Relaxed structures from a DFT study of these cases:
- TiCl4 adsorbed on bare Co(0001)
- the reaction TiCl4 → TiCl3* + Cl* on bare Co(0001)

They can include metastable forms and reference structures, such as a clean host or a free molecule. Learned potentials proposed many of the starting structures, and made any amorphous part.

A slab (Cl4Co64Ti, net moment 114.2 μB), relaxed in r2SCAN+rVV10 with the first 32 atoms held:
69
Lattice="9.8533 0 0 -4.9267 8.5332 0 0 0 25" pbc="T T F"
Co 0 1.422 6
Co 2.463 1.422 6
Co 4.927 1.422 6
Co 7.39 1.422 6
Co -1.232 3.556 6
Co 1.232 3.556 6
Co 3.695 3.556 6
Co 6.158 3.556 6
Co -2.463 5.689 6
Co 0 5.689 6
Co 2.463 5.689 6
Co 4.927 5.689 6
Co -3.695 7.822 6
Co -1.232 7.822 6
Co 1.232 7.822 6
Co 3.695 7.822 6
Co 1.232 0.711 8.001
Co 3.695 0.711 8.001
Co 6.158 0.711 8.001
Co 8.622 0.711 8.001
Co 0 2.844 8.001
Co 2.463 2.844 8.001
Co 4.927 2.844 8.001
Co 7.39 2.844 8.001
Co -1.232 4.978 8.001
Co 1.232 4.978 8.001
Co 3.695 4.978 8.001
Co 6.158 4.978 8.001
Co -2.463 7.111 8.001
Co 0 7.111 8.001
Co 2.463 7.111 8.001
Co 4.927 7.111 8.001
Co 2.459 1.39 10.044
Co 7.385 1.428 10.044
Co 1.176 3.575 10.034
Co 3.74 3.575 10.033
Co -2.468 5.694 10.038
Co 0.014 1.443 10.087
Co 4.903 1.443 10.087
Co -1.236 3.548 10.083
Co 6.153 3.549 10.083
Co -0.002 5.697 10.065
Co 2.459 5.676 10.096
Co 4.919 5.698 10.065
Co -3.708 7.83 10.07
Co -1.229 7.83 10.07
Co 1.233 7.826 10.051
Co 3.685 7.827 10.052
Co 2.459 2.879 11.803
Co 6.144 0.717 11.957
Co 8.629 0.718 11.959
Co 7.385 2.831 11.971
Co -1.237 4.984 11.964
Co 1.221 4.994 12.049
Co 3.698 4.993 12.049
Co 6.155 4.984 11.965
Co -2.467 7.095 11.972
Co 0.002 7.119 11.958
Co 2.459 7.144 12.001
Co 4.916 7.119 11.961
Co 1.236 0.693 12.058
Co 3.682 0.694 12.058
Co -0.006 2.85 12.124
Co 4.925 2.849 12.123
Ti 2.461 2.863 13.934
Cl 2.46 5.361 14.113
Cl 2.459 0.442 14.178
Cl 0.169 2.91 14.535
Cl 4.752 2.906 14.536

A slab (Cl4Co64Ti, net moment 113.9 μB), relaxed in r2SCAN+rVV10 with the first 32 atoms held:
69
Lattice="9.8533 0 0 -4.9267 8.5332 0 0 0 25" pbc="T T F"
Co 0 1.422 6
Co 2.463 1.422 6
Co 4.927 1.422 6
Co 7.39 1.422 6
Co -1.232 3.556 6
Co 1.232 3.556 6
Co 3.695 3.556 6
Co 6.158 3.556 6
Co -2.463 5.689 6
Co 0 5.689 6
Co 2.463 5.689 6
Co 4.927 5.689 6
Co -3.695 7.822 6
Co -1.232 7.822 6
Co 1.232 7.822 6
Co 3.695 7.822 6
Co 1.232 0.711 8.001
Co 3.695 0.711 8.001
Co 6.158 0.711 8.001
Co 8.622 0.711 8.001
Co 0 2.844 8.001
Co 2.463 2.844 8.001
Co 4.927 2.844 8.001
Co 7.39 2.844 8.001
Co -1.232 4.978 8.001
Co 1.232 4.978 8.001
Co 3.695 4.978 8.001
Co 6.158 4.978 8.001
Co -2.463 7.111 8.001
Co 0 7.111 8.001
Co 2.463 7.111 8.001
Co 4.927 7.111 8.001
Co -1.237 3.554 10.04
Co 1.224 3.563 10.047
Co -2.475 5.676 10.04
Co 2.456 5.694 10.037
Co 0.003 1.419 10.077
Co 2.449 1.408 10.065
Co 4.948 1.437 10.057
Co 7.381 1.418 10.054
Co 3.698 3.546 10.051
Co 6.145 3.565 10.071
Co -0.009 5.711 10.07
Co 4.928 5.701 10.078
Co -1.229 7.814 10.078
Co 1.202 7.832 10.094
Co 3.69 7.817 10.052
Co -3.719 7.855 10.088
Co -1.229 4.966 11.947
Co 3.668 4.972 11.949
Co 3.695 0.72 11.967
Co 6.181 0.714 12.042
Co 8.611 0.695 11.957
Co -0.015 2.856 11.963
Co 2.45 2.871 11.953
Co 4.912 2.887 12.031
Co 7.391 2.853 11.957
Co 1.245 4.975 11.959
Co 6.15 4.975 12.028
Co -2.503 7.099 11.973
Co 2.465 7.115 11.957
Co 1.233 0.771 12.111
Co 0.002 7.059 12.103
Co 4.914 7.102 12.05
Cl 4.836 1.467 14.01
Ti -1.887 8.194 14.006
Cl -3.638 6.36 14.053
Cl 1.327 1.167 14.544
Cl -0.179 6.689 14.54

A slab (Cl4Co64Ti, net moment 114.2 μB), relaxed in r2SCAN+rVV10 with the first 32 atoms held:
69
Lattice="9.8533 0 0 -4.9267 8.5332 0 0 0 25" pbc="T T F"
Co 0 1.422 6
Co 2.463 1.422 6
Co 4.927 1.422 6
Co 7.39 1.422 6
Co -1.232 3.556 6
Co 1.232 3.556 6
Co 3.695 3.556 6
Co 6.158 3.556 6
Co -2.463 5.689 6
Co 0 5.689 6
Co 2.463 5.689 6
Co 4.927 5.689 6
Co -3.695 7.822 6
Co -1.232 7.822 6
Co 1.232 7.822 6
Co 3.695 7.822 6
Co 1.232 0.711 8.001
Co 3.695 0.711 8.001
Co 6.158 0.711 8.001
Co 8.622 0.711 8.001
Co 0 2.844 8.001
Co 2.463 2.844 8.001
Co 4.927 2.844 8.001
Co 7.39 2.844 8.001
Co -1.232 4.978 8.001
Co 1.232 4.978 8.001
Co 3.695 4.978 8.001
Co 6.158 4.978 8.001
Co -2.463 7.111 8.001
Co 0 7.111 8.001
Co 2.463 7.111 8.001
Co 4.927 7.111 8.001
Co 2.493 1.439 10.04
Co -0.058 1.456 10.031
Co 6.151 3.56 10.034
Co -0.001 5.691 10.048
Co -3.694 7.789 10.04
Co 1.229 7.822 10.048
Co 4.921 1.415 10.074
Co 7.382 1.417 10.073
Co 1.224 3.537 10.099
Co -1.231 3.565 10.073
Co 3.683 3.564 10.066
Co -2.46 5.698 10.074
Co 2.452 5.696 10.053
Co 4.913 5.695 10.066
Co -1.256 7.836 10.073
Co 3.708 7.838 10.099
Co 1.182 0.74 11.803
Co 6.138 0.696 11.963
Co 2.492 2.837 12.049
Co 7.386 2.847 11.958
Co 4.938 2.854 11.962
Co -1.228 5.003 11.963
Co 1.235 4.984 11.982
Co 3.683 4.984 11.963
Co 6.155 4.963 11.963
Co -0.024 7.125 11.956
Co 2.459 7.105 11.982
Co 4.948 7.09 12.048
Co 3.684 0.72 12.075
Co 8.581 0.7 12.097
Co -0.011 2.886 12.097
Co -2.477 7.116 12.075
Ti 0.915 0.895 13.956
Cl 3.209 1.599 14.283
Cl -3.469 7.092 14.286
Cl 8.478 0.315 14.416
Cl 0.267 3.167 14.417

A slab (Cl4Co64Ti, net moment 114.1 μB), relaxed in r2SCAN+rVV10 with the first 32 atoms held:
69
Lattice="9.8533 0 0 -4.9267 8.5332 0 0 0 25" pbc="T T F"
Co 0 1.422 6
Co 2.463 1.422 6
Co 4.927 1.422 6
Co 7.39 1.422 6
Co -1.232 3.556 6
Co 1.232 3.556 6
Co 3.695 3.556 6
Co 6.158 3.556 6
Co -2.463 5.689 6
Co 0 5.689 6
Co 2.463 5.689 6
Co 4.927 5.689 6
Co -3.695 7.822 6
Co -1.232 7.822 6
Co 1.232 7.822 6
Co 3.695 7.822 6
Co 1.232 0.711 8.001
Co 3.695 0.711 8.001
Co 6.158 0.711 8.001
Co 8.622 0.711 8.001
Co 0 2.844 8.001
Co 2.463 2.844 8.001
Co 4.927 2.844 8.001
Co 7.39 2.844 8.001
Co -1.232 4.978 8.001
Co 1.232 4.978 8.001
Co 3.695 4.978 8.001
Co 6.158 4.978 8.001
Co -2.463 7.111 8.001
Co 0 7.111 8.001
Co 2.463 7.111 8.001
Co 4.927 7.111 8.001
Co 7.372 1.376 10.034
Co -1.2 3.595 10.034
Co 6.12 3.578 10.046
Co 2.46 5.692 10.038
Co -1.235 7.824 10.044
Co -0.019 1.434 10.095
Co 2.456 1.42 10.051
Co 4.946 1.433 10.086
Co 3.689 3.549 10.068
Co 1.229 3.555 10.064
Co -2.463 5.668 10.086
Co -0.015 5.698 10.084
Co 4.93 5.698 10.069
Co -3.697 7.831 10.052
Co 1.217 7.832 10.084
Co 3.695 7.826 10.064
Co 7.413 2.831 11.805
Co 1.254 0.699 12.003
Co 3.698 0.722 11.957
Co 8.625 0.702 12.046
Co 0.011 2.848 12.047
Co 2.461 2.839 11.958
Co 1.23 4.979 11.966
Co 3.673 4.992 11.968
Co -2.471 7.104 11.958
Co -0.02 7.123 11.972
Co 2.461 7.113 11.966
Co 4.929 7.116 11.959
Co 6.154 0.711 12.122
Co 4.908 2.865 12.058
Co -1.233 4.983 12.121
Co 6.132 4.984 12.059
Ti 7.403 2.839 13.933
Cl -0.279 1.582 14.106
Cl 5.311 4.051 14.178
Cl 6.302 0.829 14.533
Cl -1.257 4.795 14.533

A slab (Cl4Co64Ti, net moment 113.9 μB), relaxed in r2SCAN+rVV10 with the first 32 atoms held:
69
Lattice="9.8533 0 0 -4.9267 8.5332 0 0 0 25" pbc="T T F"
Co 0 1.422 6
Co 2.463 1.422 6
Co 4.927 1.422 6
Co 7.39 1.422 6
Co -1.232 3.556 6
Co 1.232 3.556 6
Co 3.695 3.556 6
Co 6.158 3.556 6
Co -2.463 5.689 6
Co 0 5.689 6
Co 2.463 5.689 6
Co 4.927 5.689 6
Co -3.695 7.822 6
Co -1.232 7.822 6
Co 1.232 7.822 6
Co 3.695 7.822 6
Co 1.232 0.711 8.001
Co 3.695 0.711 8.001
Co 6.158 0.711 8.001
Co 8.622 0.711 8.001
Co 0 2.844 8.001
Co 2.463 2.844 8.001
Co 4.927 2.844 8.001
Co 7.39 2.844 8.001
Co -1.232 4.978 8.001
Co 1.232 4.978 8.001
Co 3.695 4.978 8.001
Co 6.158 4.978 8.001
Co -2.463 7.111 8.001
Co 0 7.111 8.001
Co 2.463 7.111 8.001
Co 4.927 7.111 8.001
Co -1.226 3.546 10.049
Co -2.485 5.688 10.049
Co -0.001 5.707 10.049
Co 0.011 1.427 10.087
Co 2.453 1.42 10.058
Co 4.928 1.425 10.058
Co 7.383 1.411 10.059
Co 1.219 3.554 10.057
Co 3.685 3.565 10.058
Co 6.152 3.567 10.056
Co 2.47 5.697 10.058
Co 4.915 5.677 10.086
Co -3.712 7.833 10.059
Co -1.23 7.822 10.056
Co 1.215 7.838 10.086
Co 3.689 7.826 10.094
Co 7.37 2.86 11.948
Co -1.235 4.98 11.944
Co 1.223 4.96 11.949
Co -2.448 7.119 11.947
Co 1.255 0.696 12.047
Co 3.676 0.721 11.957
Co 6.153 0.746 12.046
Co 8.604 0.736 12.029
Co 4.922 2.832 11.958
Co -0.017 2.885 12.037
Co 2.472 2.855 11.959
Co 3.662 4.965 12.046
Co 6.193 4.971 12.035
Co -0.031 7.084 12.037
Co 2.447 7.09 12.026
Co 4.949 7.113 12.026
Cl 0.005 1.387 14.035
Cl 4.894 5.694 14.032
Cl 1.241 7.849 14.03
Ti 3.686 7.818 14.163
Cl 3.678 7.816 16.419

A slab (Cl4Co64Ti, net moment 114.2 μB), relaxed in r2SCAN+rVV10 with the first 32 atoms held:
69
Lattice="9.8533 0 0 -4.9267 8.5332 0 0 0 25" pbc="T T F"
Co 0 1.422 6
Co 2.463 1.422 6
Co 4.927 1.422 6
Co 7.39 1.422 6
Co -1.232 3.556 6
Co 1.232 3.556 6
Co 3.695 3.556 6
Co 6.158 3.556 6
Co -2.463 5.689 6
Co 0 5.689 6
Co 2.463 5.689 6
Co 4.927 5.689 6
Co -3.695 7.822 6
Co -1.232 7.822 6
Co 1.232 7.822 6
Co 3.695 7.822 6
Co 1.232 0.711 8.001
Co 3.695 0.711 8.001
Co 6.158 0.711 8.001
Co 8.622 0.711 8.001
Co 0 2.844 8.001
Co 2.463 2.844 8.001
Co 4.927 2.844 8.001
Co 7.39 2.844 8.001
Co -1.232 4.978 8.001
Co 1.232 4.978 8.001
Co 3.695 4.978 8.001
Co 6.158 4.978 8.001
Co -2.463 7.111 8.001
Co 0 7.111 8.001
Co 2.463 7.111 8.001
Co 4.927 7.111 8.001
Co 2.489 1.443 10.045
Co -0.046 1.461 10.034
Co 6.15 3.557 10.038
Co -0.008 5.69 10.044
Co -3.689 7.773 10.033
Co 4.92 1.415 10.07
Co 7.381 1.42 10.064
Co 1.22 3.533 10.087
Co -1.228 3.564 10.083
Co 3.68 3.563 10.07
Co -2.46 5.697 10.084
Co 2.454 5.696 10.052
Co 4.915 5.691 10.065
Co -1.262 7.832 10.087
Co 1.228 7.819 10.05
Co 3.703 7.833 10.096
Co 1.198 0.697 11.803
Co 6.152 0.705 11.958
Co 8.601 0.712 12.049
Co 7.382 2.846 11.964
Co 4.939 2.856 11.971
Co -1.223 4.988 11.972
Co 1.23 4.968 11.958
Co 3.682 4.983 11.961
Co 6.151 4.978 11.966
Co -0.013 7.121 11.957
Co 2.432 7.097 12.002
Co 4.914 7.099 12.05
Co 3.704 0.731 12.06
Co -0.008 2.847 12.123
Co 2.481 2.85 12.06
Co -2.469 7.11 12.123
Ti 1.211 0.705 13.935
Cl 3.974 7.991 14.114
Cl 3.309 1.913 14.177
Cl 0.029 2.669 14.534
Cl -2.609 7.229 14.534

A slab (Cl4Co64Ti, net moment 114.3 μB), relaxed in r2SCAN+rVV10 with the first 32 atoms held:
69
Lattice="9.8533 0 0 -4.9267 8.5332 0 0 0 25" pbc="T T F"
Co 0 1.422 6
Co 2.463 1.422 6
Co 4.927 1.422 6
Co 7.39 1.422 6
Co -1.232 3.556 6
Co 1.232 3.556 6
Co 3.695 3.556 6
Co 6.158 3.556 6
Co -2.463 5.689 6
Co 0 5.689 6
Co 2.463 5.689 6
Co 4.927 5.689 6
Co -3.695 7.822 6
Co -1.232 7.822 6
Co 1.232 7.822 6
Co 3.695 7.822 6
Co 1.232 0.711 8.001
Co 3.695 0.711 8.001
Co 6.158 0.711 8.001
Co 8.622 0.711 8.001
Co 0 2.844 8.001
Co 2.463 2.844 8.001
Co 4.927 2.844 8.001
Co 7.39 2.844 8.001
Co -1.232 4.978 8.001
Co 1.232 4.978 8.001
Co 3.695 4.978 8.001
Co 6.158 4.978 8.001
Co -2.463 7.111 8.001
Co 0 7.111 8.001
Co 2.463 7.111 8.001
Co 4.927 7.111 8.001
Co 2.485 1.396 10.03
Co 7.374 1.421 10.041
Co 1.186 3.556 10.043
Co 3.708 3.589 10.028
Co -0.009 5.708 10.037
Co 1.233 7.826 10.044
Co -0.006 1.447 10.067
Co 4.906 1.416 10.074
Co -1.23 3.546 10.086
Co 6.163 3.573 10.051
Co -2.473 5.69 10.075
Co 2.475 5.681 10.066
Co 4.911 5.687 10.137
Co -3.708 7.808 10.073
Co -1.245 7.836 10.093
Co 3.704 7.824 10.051
Co 1.224 0.73 11.926
Co 2.46 2.847 11.861
Co 4.935 2.854 11.945
Co 1.216 4.991 11.95
Co 6.16 0.715 11.967
Co 8.614 0.703 11.954
Co 7.368 2.84 11.966
Co -1.204 4.969 11.956
Co -2.454 7.107 12.026
Co 0.003 7.119 11.963
Co 2.467 7.122 11.956
Co 3.692 0.725 12.13
Co 3.638 4.951 12.103
Co 6.172 4.973 12.063
Co 4.922 7.126 12.062
Co -0.005 2.841 12.152
Cl -3.652 6.437 13.898
Ti 2.367 2.799 14.015
Cl 3.568 0.957 14.626
Cl 0.157 2.662 14.602
Cl 3.239 4.8 14.649
